Relaxed point defects in K3SbSeS3 (Cmc21)

Each is one defect in a periodic cell, named by the atoms that it adds and removes. Nearby atoms may have rearranged, and its site needn't be the most stable one. Unless it was free, the lattice is the bulk crystal's, which may come from another functional.

One S vacancy (K18S17Sb6Se6, charge +2), relaxed in r2SCAN:
47
Lattice="-5.343 -5.7642 7.8312 -5.343 5.7642 7.8312 -10.686 0 -7.8312" pbc="T T T"
K -8.122 0.141 -4.384
S -10.462 -0.989 -2.455
S -14.129 -3.046 -1.366
S -12.647 2.748 -1.196
K -13.213 -0.256 -0.35
K -2.335 -0.304 -0.259
K -8.164 -0.381 -0.139
Sb -16.033 -2.901 0.036
K -11.031 -3.173 0.177
Sb -11.804 2.918 0.945
Se -5.224 -0.791 1.306
Se -16 -0.744 1.288
S -16.016 -4.711 1.55
S -10.711 1.018 1.68
S -14.116 3.003 2.109
S -7.19 3.071 2.511
S -8.997 -2.673 2.593
S -17.703 3.032 2.558
S -12.804 -2.629 2.843
K -2.411 0.211 3.515
K -12.933 0.363 3.846
K -8.274 0.216 3.922
Sb -5.29 2.946 3.903
K -16.038 -2.514 3.981
K -5.4 -2.466 4.022
Sb -15.896 2.901 3.991
Sb -10.819 -2.843 4.082
K -10.191 3.371 4.205
Se -5.24 0.732 5.062
Se -10.81 -5.025 5.314
Se -15.859 0.796 5.279
S -10.753 -1.092 5.656
S -7.257 -3.072 6.506
S -12.401 2.652 6.474
S -8.585 2.536 6.684
K -19.177 -0.189 7.488
K -5.527 2.384 7.706
K -8.344 -0.403 7.842
K -13.068 -0.245 7.801
Sb -10.562 2.784 7.934
K -10.361 -3.346 8.004
Se -16.145 -0.663 9.273
S -10.688 1.039 9.51
S -8.629 -2.596 10.52
K -13.076 0.42 11.632
K -8.271 0.364 11.615
S -10.727 -1.024 13.256

One S vacancy (K18S17Sb6Se6, charge -2), loosely relaxed in r2SCAN:
47
Lattice="-5.343 -5.7642 7.8312 -5.343 5.7642 7.8312 -10.686 0 -7.8312" pbc="T T T"
K -13.155 0.3 -3.891
K -8.247 0.311 -3.854
S -10.715 -0.697 -2.327
S -14.096 -3.113 -1.273
S -8.673 2.481 -1.088
S -12.564 2.551 -1.137
K -2.477 -0.306 -0.22
K -10.769 -3.343 -0.087
K -13.04 -0.409 -0.105
K -8.499 -0.428 -0.028
Sb -16.016 -3.148 0.203
K -15.825 2.518 0.206
Sb -10.633 2.783 0.189
Se -16.018 -0.787 1.278
Se -5.463 -0.737 1.295
S -10.72 0.993 1.748
S -8.888 -2.668 2.514
S -12.684 -2.722 2.597
S -14.081 3.399 2.611
S -7.155 3.101 2.663
K -13.441 0.35 3.575
K -8.259 0.282 3.721
Sb -10.746 -2.808 3.934
K -5.149 -2.526 4.032
Sb -5.265 2.965 4.037
Sb -16.109 3.071 3.994
K -11.031 3.175 4.076
K -15.983 -2.598 4.163
Se -10.632 -4.956 5.222
Se -5.37 0.801 5.309
S -10.746 -0.972 5.414
Se -15.947 0.146 5.563
S -8.943 2.721 6.433
S -7.18 -3.07 6.47
S -12.74 2.656 6.63
K -13.271 -0.32 7.434
K -18.623 -0.296 7.498
K -8.177 -0.243 7.554
K -10.689 -3.2 7.939
Sb -10.774 2.832 7.906
Se -15.885 -0.846 9.336
S -10.662 0.993 9.383
S -7.273 3.507 10.166
S -8.689 -2.684 10.498
K -13.081 0.312 11.515
K -7.91 0.423 11.459
S -10.58 -0.953 13.337

One S vacancy (K18S17Sb6Se6, charge -1, atomic moments summing to 0.7 μB), loosely relaxed in r2SCAN:
47
Lattice="-5.343 -5.7642 7.8312 -5.343 5.7642 7.8312 -10.686 0 -7.8312" pbc="T T T"
K -13.156 0.232 -3.876
K -8.255 0.283 -3.852
S -10.699 -0.853 -2.265
S -14.122 -3.09 -1.269
S -12.577 2.596 -1.226
K -2.444 -0.328 -0.205
K -13.103 -0.378 -0.129
K -10.799 -3.26 0.037
K -8.381 -0.355 -0.043
Sb -10.668 2.775 0.136
Sb -16.016 -3.134 0.236
K -15.837 2.477 0.193
Se -16.03 -0.762 1.29
Se -5.38 -0.767 1.332
S -10.708 0.987 1.679
S -12.688 -2.737 2.635
S -8.876 -2.665 2.552
S -7.17 3.091 2.646
S -14.041 3.291 2.64
K -13.285 0.319 3.58
K -8.281 0.287 3.747
Sb -10.742 -2.825 3.967
Sb -5.286 2.93 4.033
Sb -16.027 2.982 4.032
K -10.883 3.226 4.047
K -5.265 -2.533 4.091
K -16.03 -2.444 4.105
Se -10.643 -4.979 5.243
Se -5.383 0.77 5.304
S -10.755 -0.985 5.44
Se -16.01 0.522 5.371
S -7.207 -3.109 6.538
S -8.874 2.695 6.471
S -14.09 -3.188 6.625
S -12.671 2.707 6.59
K -18.723 -0.259 7.455
K -13.215 -0.265 7.487
K -8.179 -0.274 7.55
Sb -10.73 2.825 7.908
K -10.625 -3.207 7.952
Se -15.96 -0.812 9.205
S -10.693 0.976 9.374
S -7.221 3.321 10.305
S -8.69 -2.726 10.523
K -8.119 0.389 11.391
K -13.078 0.311 11.545
S -10.604 -0.984 13.335

One Se vacancy (K18S18Sb6Se5, charge +2), relaxed in r2SCAN:
47
Lattice="-5.343 -5.7642 7.8312 -5.343 5.7642 7.8312 -10.686 0 -7.8312" pbc="T T T"
K -13.108 0.306 -4.104
K -8.277 0.25 -4.016
S -10.798 -1.082 -2.283
S -14.103 -3.088 -1.523
S -12.453 2.617 -1.269
K -2.768 -0.365 -0.321
K -8.42 -0.399 -0.125
K -13.009 -0.286 -0.011
K -10.557 -3.362 0.133
Sb -10.571 2.792 0.139
K -15.935 2.889 0.229
Se -5.468 -0.728 1.234
S -16 -5.055 1.302
S -10.639 1.03 1.697
S -8.825 -2.531 2.64
S -12.645 -2.596 2.666
S -14.083 3.045 2.73
S -7.229 3.273 2.782
K -5.463 -2.29 3.887
K -8.304 0.418 3.857
Sb -10.709 -2.779 4.018
K -12.906 0.406 4.009
Sb -16.044 2.895 4.011
Sb -5.299 3.127 4.048
K -15.861 -2.482 4.066
K -10.715 3.329 4.102
Se -10.712 -4.976 5.212
Se -16.048 0.662 5.164
Se -5.275 1.027 5.383
S -10.587 -1.063 5.634
S -7.318 -3.149 6.36
S -14.016 -3.177 6.603
S -12.665 2.612 6.556
S -8.844 2.56 6.589
Sb -5.342 -4.094 7.042
K -18.551 -0.321 7.605
K -13.023 -0.346 7.686
K -8.344 -0.314 7.825
Sb -10.768 2.795 7.92
K -10.902 -3.322 7.99
Se -15.867 -0.79 9.21
S -10.732 1.058 9.513
S -7.238 3.071 10.439
S -8.744 -2.49 10.525
K -13.195 0.448 11.503
K -8.376 0.482 11.684
S -10.678 -0.754 13.595

One Se vacancy (K18S18Sb6Se5, charge -2), loosely relaxed in r2SCAN:
47
Lattice="-5.343 -5.7642 7.8312 -5.343 5.7642 7.8312 -10.686 0 -7.8312" pbc="T T T"
K -8.388 0.346 -4.112
S -10.718 -1.067 -2.302
S -12.686 2.615 -1.341
S -14.046 -3.362 -1.134
K -13.268 -0.389 -0.167
K -8.28 -0.247 -0.192
K -2.281 -0.374 -0.052
Sb -10.763 2.824 -0.027
K -10.969 -3.366 0.062
Sb -16.045 -2.89 0.191
Se -5.337 -0.751 1.344
S -10.693 1.051 1.533
S -16.103 -4.864 1.718
S -7.224 3.282 2.417
S -8.899 -2.625 2.495
S -14.166 3.09 2.573
S -12.699 -2.494 2.683
K -16.21 -2.395 3.821
K -7.882 0.284 3.848
K -2.628 0.418 3.825
K -12.867 0.52 3.912
Sb -5.235 2.911 3.863
Sb -16.063 2.955 3.947
K -10.313 3.342 3.938
Sb -10.731 -2.733 3.954
K -5.208 -2.546 4.22
Se -10.772 -4.94 5.133
Se -15.94 0.724 5.075
S -10.58 -0.973 5.515
Se -5.325 0.055 6.024
S -14.247 -3.06 6.377
S -12.493 2.718 6.464
S -7.245 -3.346 6.553
S -8.704 2.656 6.6
K -13.062 -0.373 7.744
K -8.101 -0.387 7.691
K -19.234 -0.469 7.787
K -5.45 2.571 7.828
K -10.361 -3.279 7.949
Sb -10.641 2.837 7.911
Se -16.138 -0.76 9.036
S -10.679 1.051 9.422
S -8.556 -2.247 10.34
S -7.313 3.09 10.472
K -13.001 0.428 11.669
K -8.43 0.444 11.866
S -10.753 -1.02 13.293

One interstitial S atom (K18S19Sb6Se6, charge -2), relaxed in r2SCAN:
49
Lattice="-5.343 -5.7642 7.8312 -5.343 5.7642 7.8312 -10.686 0 -7.8312" pbc="T T T"
K -13.061 0.358 -4.077
K -8.422 0.453 -3.968
S -10.707 -1.07 -2.23
Se -5.223 -0.109 -2.097
S -12.539 2.531 -1.608
S -14.261 -3.152 -1.403
K -13.098 -0.412 -0.175
K -2.366 -0.421 -0.214
Sb -10.608 2.721 -0.176
K -8.217 -0.39 -0.078
K -10.493 -3.372 0.42
Se -16.161 -0.756 1.172
Se -5.216 -0.768 1.314
S -10.704 0.906 1.36
S -16.026 -4.767 1.558
S -12.624 -2.373 2.535
S -14.17 3.194 2.63
S -7.258 3.224 2.574
S -8.772 -2.34 2.819
S -10.809 -5.286 3.58
K -13.156 0.416 3.621
K -8.385 0.529 3.745
K -15.772 -2.385 3.92
Sb -5.344 2.973 3.898
K -5.632 -2.39 4.02
Sb -16.047 2.954 4.036
K -10.821 2.916 4.121
Sb -10.801 -2.53 4.197
Se -5.366 0.795 5.128
Se -16.031 0.767 5.282
S -10.81 -0.352 5.431
S -13.927 -3.288 6.357
S -7.38 -3.193 6.558
S -8.693 2.482 6.727
S -12.671 2.556 6.776
K -10.804 -3.343 7.711
K -8.544 -0.462 7.698
K -18.829 -0.383 7.671
K -13.067 -0.439 7.703
Sb -5.43 -2.984 7.848
K -5.405 2.43 7.919
Sb -10.667 2.767 7.978
Se -15.964 -1.043 9.297
S -10.709 1.038 9.592
S -8.826 -2.666 10.305
S -7.255 3.097 10.494
K -8.278 0.28 11.575
K -13.137 0.454 11.687
S -10.625 -1.048 13.326

One interstitial S atom (K18S19Sb6Se6, charge -1, atomic moments summing to 0.6 μB), loosely relaxed in r2SCAN:
49
Lattice="-5.343 -5.7642 7.8312 -5.343 5.7642 7.8312 -10.686 0 -7.8312" pbc="T T T"
K -13.069 0.351 -4.084
K -8.435 0.446 -3.988
S -10.728 -1.056 -2.28
Se -5.294 0.012 -1.819
S -12.599 2.561 -1.457
S -14.2 -3.163 -1.382
K -2.377 -0.422 -0.18
K -13.085 -0.406 -0.145
K -8.254 -0.418 -0.129
Sb -10.67 2.69 -0.098
K -16.076 2.418 0.094
K -10.586 -3.354 0.208
Se -16.097 -0.774 1.187
Se -5.279 -0.817 1.258
S -10.687 0.931 1.467
S -16.047 -4.746 1.563
S -12.607 -2.378 2.495
S -8.741 -2.383 2.605
S -14.163 3.178 2.614
S -7.27 3.19 2.615
S -10.76 -5.223 3.816
K -13.091 0.432 3.783
K -8.345 0.444 3.814
K -15.97 -2.389 3.948
Sb -5.346 2.966 3.939
Sb -10.714 -2.61 3.962
K -5.489 -2.425 3.993
Sb -16.059 2.956 3.984
K -10.688 3.129 4.064
Se -5.342 0.775 5.143
Se -16.068 0.768 5.213
S -10.732 -0.69 5.543
S -14.061 -3.216 6.403
S -7.333 -3.172 6.515
S -12.634 2.491 6.611
S -8.722 2.457 6.628
K -18.948 -0.367 7.685
K -13.071 -0.427 7.731
K -8.42 -0.438 7.747
K -10.761 -3.197 7.834
Sb -5.399 -2.979 7.833
Sb -10.683 2.731 7.898
Se -16.017 -0.983 9.083
S -10.719 1.003 9.513
S -8.799 -2.628 10.387
S -7.279 3.118 10.454
K -8.347 0.343 11.608
K -13.072 0.438 11.696
S -10.664 -1.049 13.354

One interstitial Se atom (K18S18Sb6Se7, charge -2), loosely relaxed in r2SCAN:
49
Lattice="-5.343 -5.7642 7.8312 -5.343 5.7642 7.8312 -10.686 0 -7.8312" pbc="T T T"
K -8.361 0.231 -3.673
S -10.788 -1.111 -2.309
S -14.312 -3.103 -1.525
S -12.599 2.574 -1.265
K -2.464 -0.157 -0.448
K -13.214 -0.383 -0.32
Sb -10.642 2.673 0.042
K -10.154 -3.069 0.077
K -7.997 -0.133 0.139
K -15.877 2.595 0.139
Sb -15.862 -2.906 0.28
Se -16.178 -0.571 1.362
S -16.205 -4.927 1.54
Se -5.094 -0.771 1.451
S -10.683 0.863 1.563
Se -12.381 -4.322 1.718
S -13.679 -2.533 1.951
S -7.18 2.962 2.507
S -8.689 -2.561 2.819
S -14.019 3.034 2.778
K -13.098 0.061 3.662
K -2.498 0.094 3.652
K -16.204 -2.585 3.969
K -8.386 0.357 3.962
Sb -15.991 2.824 4.035
Sb -5.341 2.875 3.971
Sb -10.793 -2.765 4.054
K -5.741 -2.519 4.114
K -10.799 3.288 4.066
Se -15.974 0.683 5.334
Se -5.356 0.755 5.282
Se -10.521 -5.037 5.351
S -10.57 -0.925 5.737
S -14.131 -3.229 6.432
S -8.748 2.702 6.536
S -12.532 2.815 6.662
S -7.21 -2.947 6.8
K -18.992 -0.298 7.418
K -13.007 -0.34 7.524
K -8.254 -0.184 7.719
K -10.354 -3.209 7.929
Sb -10.589 2.869 7.977
Se -15.808 -0.959 9.087
S -10.678 1.04 9.458
S -7.141 2.952 10.422
S -8.712 -2.703 10.564
K -13.244 0.221 11.343
K -8.316 0.312 11.606
S -10.786 -1.022 13.231

One interstitial Se atom (K18S18Sb6Se7, charge -1, atomic moments summing to 0.6 μB), loosely relaxed in r2SCAN:
49
Lattice="-5.343 -5.7642 7.8312 -5.343 5.7642 7.8312 -10.686 0 -7.8312" pbc="T T T"
K -8.392 0.164 -3.64
Se -5.124 0.599 -2.455
S -10.849 -1.101 -2.322
S -14.309 -3.101 -1.413
S -12.626 2.682 -1.215
K -2.401 -0.279 -0.354
K -13.225 -0.33 -0.308
K -10.124 -3.104 0.007
K -8.014 -0.103 0.075
K -15.868 2.539 0.116
Sb -10.653 2.746 0.054
Sb -16.032 -2.905 0.19
Se -16.282 -0.636 1.31
Se -5.15 -0.817 1.418
S -16.137 -4.838 1.569
S -10.658 0.93 1.569
Se -12.315 -3.897 2.038
S -13.746 -2.21 2.096
S -7.161 2.922 2.529
S -14.062 3.099 2.738
S -8.592 -2.686 2.786
K -2.505 0.079 3.588
K -13.045 0.267 3.768
K -8.359 0.288 3.903
K -16.233 -2.536 3.999
Sb -5.31 2.845 3.986
Sb -16.034 2.854 3.998
K -10.755 3.276 4.015
Sb -10.615 -2.958 4.056
K -5.622 -2.587 4.082
Se -16.01 0.713 5.293
Se -5.332 0.699 5.267
S -10.67 -1.017 5.597
S -14.146 -3.177 6.437
S -8.773 2.659 6.484
S -12.551 2.794 6.587
S -7.309 -3.054 6.679
K -13.027 -0.357 7.534
K -8.318 -0.237 7.605
K -18.899 -0.183 7.694
K -10.399 -3.247 7.938
Sb -10.616 2.829 7.926
Se -15.867 -0.845 9.089
S -10.674 0.979 9.388
S -7.177 2.933 10.368
S -8.704 -2.737 10.535
K -13.122 0.118 11.414
K -8.312 0.271 11.593
S -10.706 -1.071 13.283

One interstitial Sb atom (K18S18Sb7Se6, charge +3), relaxed in r2SCAN:
49
Lattice="-5.343 -5.7642 7.8312 -5.343 5.7642 7.8312 -10.686 0 -7.8312" pbc="T T T"
K -13.056 0.361 -4.001
K -8.244 -0.18 -3.528
S -10.878 -1.119 -2.201
S -12.199 2.43 -1.584
S -14.08 -2.739 -1.063
K -2.447 -0.283 -0.323
K -13.862 4.462 -0.26
K -9.918 -3.262 -0.105
K -13.175 0.044 0.026
Sb -10.495 2.721 -0.004
K -8.246 -0.264 0.166
Sb -13.141 -4.065 0.844
Se -5.246 -0.732 1.233
S -15.523 -4.546 1.529
Se -16.178 -0.588 1.518
S -10.671 1.065 1.661
S -14.521 3.094 2.528
S -8.644 -2.619 2.65
S -12.608 -2.417 2.598
S -7.263 2.982 2.6
K -5.336 -2.457 3.92
K -8.274 0.335 3.914
K -13.065 0.701 3.877
K -10.35 3.35 3.897
Sb -10.514 -2.841 3.992
Sb -16.329 2.907 4.043
Sb -5.352 2.853 3.958
K -15.601 -2.372 4.128
Se -10.578 -5.006 5.142
Se -16.252 0.735 5.29
Se -5.292 0.733 5.295
S -10.769 -1.023 5.408
S -12.504 2.865 6.322
S -8.748 2.602 6.489
S -13.831 -3.223 6.621
S -7.221 -3.05 6.551
K -13.059 -0.342 7.58
K -8.531 -0.358 7.729
Sb -10.664 2.886 7.807
K -10.781 -3.335 7.94
Sb -5.492 -2.597 7.976
K -5.969 2.409 7.984
Se -16.074 -0.803 8.947
S -10.814 1.086 9.313
S -8.819 -2.746 10.375
S -7.598 3.126 10.606
K -13.019 0.214 11.402
K -8.375 0.157 11.499
S -10.751 -1.067 13.276

One interstitial Sb atom (K18S18Sb7Se6, charge +2, atomic moments summing to 0.7 μB), loosely relaxed in r2SCAN:
49
Lattice="-5.343 -5.7642 7.8312 -5.343 5.7642 7.8312 -10.686 0 -7.8312" pbc="T T T"
K -12.936 0.394 -3.982
K -8.262 -0.216 -3.461
S -10.879 -1.23 -2.116
S -12.203 2.43 -1.567
S -14.363 -2.83 -0.942
K -2.428 -0.163 -0.327
K -13.776 4.552 -0.199
K -9.96 -3.46 -0.05
K -13.283 -0.003 0.016
Sb -10.464 2.674 -0.021
K -8.332 -0.376 0.11
Sb -13.216 -3.977 0.929
Se -5.289 -0.711 1.235
Se -16.31 -0.531 1.38
S -10.682 1.019 1.64
S -15.254 -4.814 1.859
S -8.69 -2.571 2.62
S -12.646 -2.259 2.641
S -14.444 3.031 2.576
S -7.237 3.065 2.585
K -8.225 0.348 3.871
K -13.064 0.655 3.919
Sb -5.32 2.892 3.931
K -10.402 3.332 3.894
Sb -10.567 -2.761 3.958
K -15.652 -2.357 4.033
K -5.244 -2.443 3.987
Sb -16.275 2.857 4.059
Se -10.617 -4.964 5.024
Se -16.199 0.664 5.245
Se -5.253 0.784 5.267
S -10.737 -0.972 5.42
S -7.4 -2.92 6.323
S -12.504 2.809 6.353
S -8.737 2.709 6.482
S -13.829 -3.302 6.562
K -12.99 -0.421 7.621
K -8.513 -0.26 7.63
Sb -10.655 2.909 7.817
K -10.745 -3.335 7.873
K -5.9 2.507 7.972
Sb -5.84 -2.737 8.083
Se -15.954 -0.885 8.959
S -10.774 1.105 9.32
S -8.797 -2.757 10.329
S -7.526 3.159 10.61
K -8.3 0.153 11.402
K -13.007 0.316 11.445
S -10.679 -1.022 13.247

S in place of one K atom (K17S19Sb6Se6, charge +1), relaxed in r2SCAN:
48
Lattice="-5.343 -5.7642 7.8312 -5.343 5.7642 7.8312 -10.686 0 -7.8312" pbc="T T T"
K -13.063 0.35 -4.067
K -8.367 0.341 -3.701
S -10.754 -1.116 -2.297
S -12.557 2.618 -1.345
S -14.036 -3.226 -1.185
K -13.05 -0.336 -0.267
K -11.024 -3.471 -0.05
K -2.279 -0.326 -0.091
Sb -10.621 2.758 -0.013
Sb -15.984 -2.984 0.108
K -15.828 2.431 0.119
S -8.642 -1.566 0.749
Se -16.015 -0.761 1.258
Se -5.162 -0.619 1.575
S -10.701 1.022 1.575
S -16.01 -4.727 1.689
S -12.667 -2.737 2.504
S -8.674 -2.659 2.547
S -14.043 3.22 2.677
S -7.32 3.268 2.723
K -13.229 0.248 3.374
K -8.157 0.369 3.431
Sb -10.841 -2.736 3.91
Sb -16.012 2.943 3.943
K -10.818 3.305 3.876
K -16.043 -2.455 4.015
Sb -5.356 2.963 3.987
K -5.056 -2.472 4.184
Se -10.505 -4.874 5.067
Se -15.908 0.725 5.101
Se -5.41 0.78 5.219
S -10.697 -0.848 5.267
S -14.055 -3.129 6.463
S -7.166 -3.141 6.519
S -9.126 2.804 6.455
S -12.985 3.02 7.247
K -8.281 -0.281 7.524
K -13.071 -0.339 7.626
K -11.045 -3.451 7.95
K -19.007 -0.437 7.853
Sb -10.626 3.022 8.199
Se -15.954 -0.81 9.029
S -10.645 1.078 9.487
S -8.888 -2.696 10.332
S -7.204 3.063 10.364
K -8.193 0.209 11.57
K -12.867 0.376 11.734
S -10.579 -1.052 13.396

S in place of one K atom (K17S19Sb6Se6, charge +3), loosely relaxed in r2SCAN:
48
Lattice="-5.343 -5.7642 7.8312 -5.343 5.7642 7.8312 -10.686 0 -7.8312" pbc="T T T"
K -8.07 0.161 -4.16
K -13.255 0.182 -3.936
S -10.598 -1.159 -2.337
S -13.036 2.586 -1.36
S -14.175 -3.126 -0.98
K -7.969 -0.288 -0.434
K -2.622 -0.313 -0.323
Sb -11.033 2.91 -0.302
K -12.978 -0.354 -0.042
K -10.405 -3.263 0.12
Sb -15.972 -2.493 0.367
S -10.375 1.14 1.044
Se -5.344 -0.879 1.388
S -14.182 3.021 2.424
S -16 -4.041 2.559
S -12.413 -2.715 2.558
S -7.245 2.967 2.576
S -8.636 -2.761 2.703
Se -15.874 -0.468 2.687
K -8.263 0.196 3.68
K -12.751 0.332 3.796
Sb -16.042 2.972 3.843
K -10.46 3.277 3.882
Sb -10.574 -2.914 4.003
S -16.285 -2.602 3.952
Sb -5.415 2.866 4.059
K -5.502 -2.629 4.165
Se -15.919 0.587 4.97
Se -10.633 -5.092 5.26
Se -5.456 0.671 5.329
S -14.795 -2.788 5.371
S -10.604 -1.155 5.568
S -12.543 2.572 6.458
S -8.783 2.622 6.528
S -7.165 -3.079 6.97
K -19.2 -0.367 7.707
K -12.91 -0.42 7.666
K -8.323 -0.23 7.69
K -5.628 2.536 7.884
Sb -10.682 2.749 7.909
K -10.431 -3.353 8.044
Se -16.053 -0.75 8.767
S -10.679 0.953 9.438
S -7.344 3.052 10.486
S -8.806 -2.756 10.608
K -13.1 0.156 11.454
K -8.439 0.223 11.655
S -10.834 -1.042 13.37

S in place of one K atom (K17S19Sb6Se6, charge +2, atomic moments summing to 0.6 μB), loosely relaxed in r2SCAN:
48
Lattice="-5.343 -5.7642 7.8312 -5.343 5.7642 7.8312 -10.686 0 -7.8312" pbc="T T T"
K -8.129 0.288 -4.032
K -13.225 0.259 -3.745
S -10.627 -1.145 -2.283
S -13.056 2.495 -1.215
S -14.179 -3.109 -0.901
K -8.056 -0.343 -0.399
Sb -10.987 2.785 -0.26
K -2.486 -0.382 -0.093
K -10.437 -3.387 0.042
K -12.976 -0.422 0.068
Sb -15.978 -2.572 0.5
S -10.417 1.04 1.178
Se -5.388 -0.88 1.373
Se -15.943 -0.375 2.123
S -14.102 3.259 2.445
S -16.068 -4.167 2.542
S -12.401 -2.739 2.545
S -7.237 3.037 2.57
S -8.632 -2.758 2.67
K -8.286 0.241 3.619
K -12.848 0.313 3.713
Sb -16.007 3.074 3.791
K -10.554 3.318 3.896
Sb -10.563 -2.9 3.988
S -16.416 -2.863 4.056
Sb -5.415 2.881 4.059
K -5.465 -2.586 4.204
Se -15.952 0.658 4.641
Se -10.607 -5.06 5.277
Se -5.525 0.684 5.302
S -14.853 -2.848 5.435
S -10.594 -1.112 5.524
S -12.571 2.543 6.46
S -8.804 2.672 6.499
S -7.168 -3.087 7.043
K -12.899 -0.453 7.641
K -8.255 -0.185 7.634
K -19.125 -0.37 7.708
K -5.483 2.471 7.921
Sb -10.697 2.758 7.885
K -10.391 -3.348 8.045
Se -15.993 -0.841 8.752
S -10.673 0.948 9.401
S -7.303 3.268 10.405
S -8.8 -2.768 10.622
K -13.066 0.191 11.526
K -8.382 0.247 11.517
S -10.784 -1.037 13.378

S in place of one K atom (K17S19Sb6Se6, charge -2, atomic moments summing to 0.6 μB), relaxed in r2SCAN:
48
Lattice="-5.343 -5.7642 7.8312 -5.343 5.7642 7.8312 -10.686 0 -7.8312" pbc="T T T"
S -10.709 0.424 -6.648
K -8.808 0.921 -4.057
K -12.567 1.005 -4.029
S -10.712 -0.866 -2.148
S -14.024 -3.199 -1.313
S -8.768 2.547 -1.166
S -12.653 2.583 -1.087
K -2.59 -0.274 -0.38
K -13.14 -0.427 -0.108
K -8.351 -0.376 -0.065
Sb -16.025 -3.21 0.021
K -10.447 -3.218 0.165
Sb -10.686 2.749 0.165
K -15.886 2.803 0.269
Se -5.367 -0.816 1.274
Se -16.044 -0.728 1.699
S -10.724 0.962 1.716
S -12.398 -2.664 2.429
S -8.641 -2.6 2.687
S -7.411 3.082 2.716
S -17.911 3.174 2.775
S -14.076 3.223 2.89
S -16.03 -1.988 3.503
K -13.436 0.016 3.728
Sb -10.621 -2.828 3.929
K -8.306 0.31 3.913
Sb -5.399 2.936 3.922
K -4.973 -2.449 4.025
K -10.996 3.247 4.071
Sb -16.034 3.071 4.178
Se -10.758 -5.031 5.1
Se -5.239 0.812 5.253
Se -16.01 0.916 5.396
S -10.748 -1.073 5.507
S -7.17 -3.192 6.254
S -8.867 2.57 6.505
S -12.678 2.555 6.661
K -18.704 -0.233 7.573
K -8.258 -0.496 7.691
K -13.1 -0.392 7.682
K -11.028 -3.391 7.865
Sb -10.72 2.735 7.94
Se -15.945 -0.822 9.205
S -10.616 0.941 9.458
S -9.034 -2.706 10.152
K -7.941 0.011 11.561
K -13.017 0.368 11.605
S -10.608 -1.023 13.246

Se in place of one K atom (K17S18Sb6Se7, charge +1), loosely relaxed in r2SCAN:
48
Lattice="-5.343 -5.7642 7.8312 -5.343 5.7642 7.8312 -10.686 0 -7.8312" pbc="T T T"
K -8.135 0.277 -4.187
K -12.978 0.455 -3.903
S -10.463 -0.933 -2.25
S -14.223 -3.06 -1.36
S -12.442 2.5 -1.353
S -8.625 1.773 -1.046
Se -8.334 -0.483 -0.846
K -13.168 -0.402 -0.087
K -2.454 -0.238 -0.07
Sb -16.072 -2.922 0.083
K -15.985 2.517 0.149
K -10.472 -3.034 0.24
Sb -10.688 2.47 0.191
Se -6.129 -0.574 0.912
Se -16.079 -0.745 1.342
S -15.986 -4.735 1.598
S -10.9 0.814 1.783
S -14.036 3.044 2.643
S -7.194 3.206 2.597
S -12.543 -2.667 2.677
S -8.692 -2.675 2.761
S -17.843 3.267 2.753
K -8.307 0.35 3.503
K -13.148 0.243 3.863
K -15.848 -2.493 4.024
K -5.538 -2.289 4.012
Sb -15.908 2.948 4.035
Sb -5.324 3 4.007
K -10.841 3.298 4
Sb -10.627 -2.81 4.053
Se -10.619 -4.989 5.227
Se -5.397 0.804 5.205
Se -16.054 0.833 5.344
S -10.697 -0.988 5.563
S -12.856 2.511 6.513
S -8.992 2.878 6.527
S -7.323 -3.075 6.599
K -8.26 -0.132 7.546
K -18.84 -0.254 7.565
K -12.898 -0.428 7.843
Sb -10.934 2.898 7.817
K -10.515 -3.244 7.953
Se -15.843 -1.001 8.949
S -10.71 1.249 9.462
S -8.724 -2.599 10.534
K -8.317 0.417 11.581
K -13.031 0.328 11.734
S -10.662 -1.015 13.424

Se in place of one K atom (K17S18Sb6Se7, charge +3), loosely relaxed in r2SCAN:
48
Lattice="-5.343 -5.7642 7.8312 -5.343 5.7642 7.8312 -10.686 0 -7.8312" pbc="T T T"
K -8.198 0.321 -4.088
S -10.645 -1.16 -2.344
S -12.84 2.575 -1.477
S -14.292 -3.149 -0.908
K -7.973 -0.213 -0.471
K -2.563 -0.331 -0.28
Sb -10.801 2.87 -0.303
K -12.954 -0.429 -0.089
K -10.312 -3.29 0.112
Sb -16.112 -2.542 0.427
S -10.411 1.066 1.101
Se -5.346 -0.847 1.398
S -16.197 -4.149 2.516
S -12.372 -2.742 2.506
S -14.079 3.067 2.473
Se -16.025 -0.53 2.601
S -6.98 2.981 2.559
S -8.594 -2.768 2.719
K -8.246 0.258 3.617
K -12.866 0.205 3.749
K -2.653 -0.002 3.835
Sb -15.999 2.982 3.817
K -10.715 3.276 3.919
Sb -10.557 -2.903 3.985
Se -16.771 -2.616 4.021
K -5.635 -2.618 4.183
Sb -5.307 2.882 4.181
Se -15.976 0.628 4.916
Se -10.635 -5.072 5.254
Se -5.407 0.68 5.38
S -14.766 -2.802 5.506
S -10.581 -1.107 5.514
S -12.584 2.604 6.51
S -8.826 2.685 6.467
S -7.279 -3.054 6.939
K -12.907 -0.421 7.564
K -8.295 -0.133 7.617
K -19.054 -0.345 7.737
K -5.481 2.53 7.931
Sb -10.689 2.786 7.905
K -10.295 -3.307 8.013
Se -15.978 -0.802 8.819
S -10.686 0.958 9.401
S -7.267 3.059 10.382
S -8.589 -2.695 10.763
K -13.127 0.092 11.435
K -8.498 0.432 11.652
S -10.752 -1.014 13.435
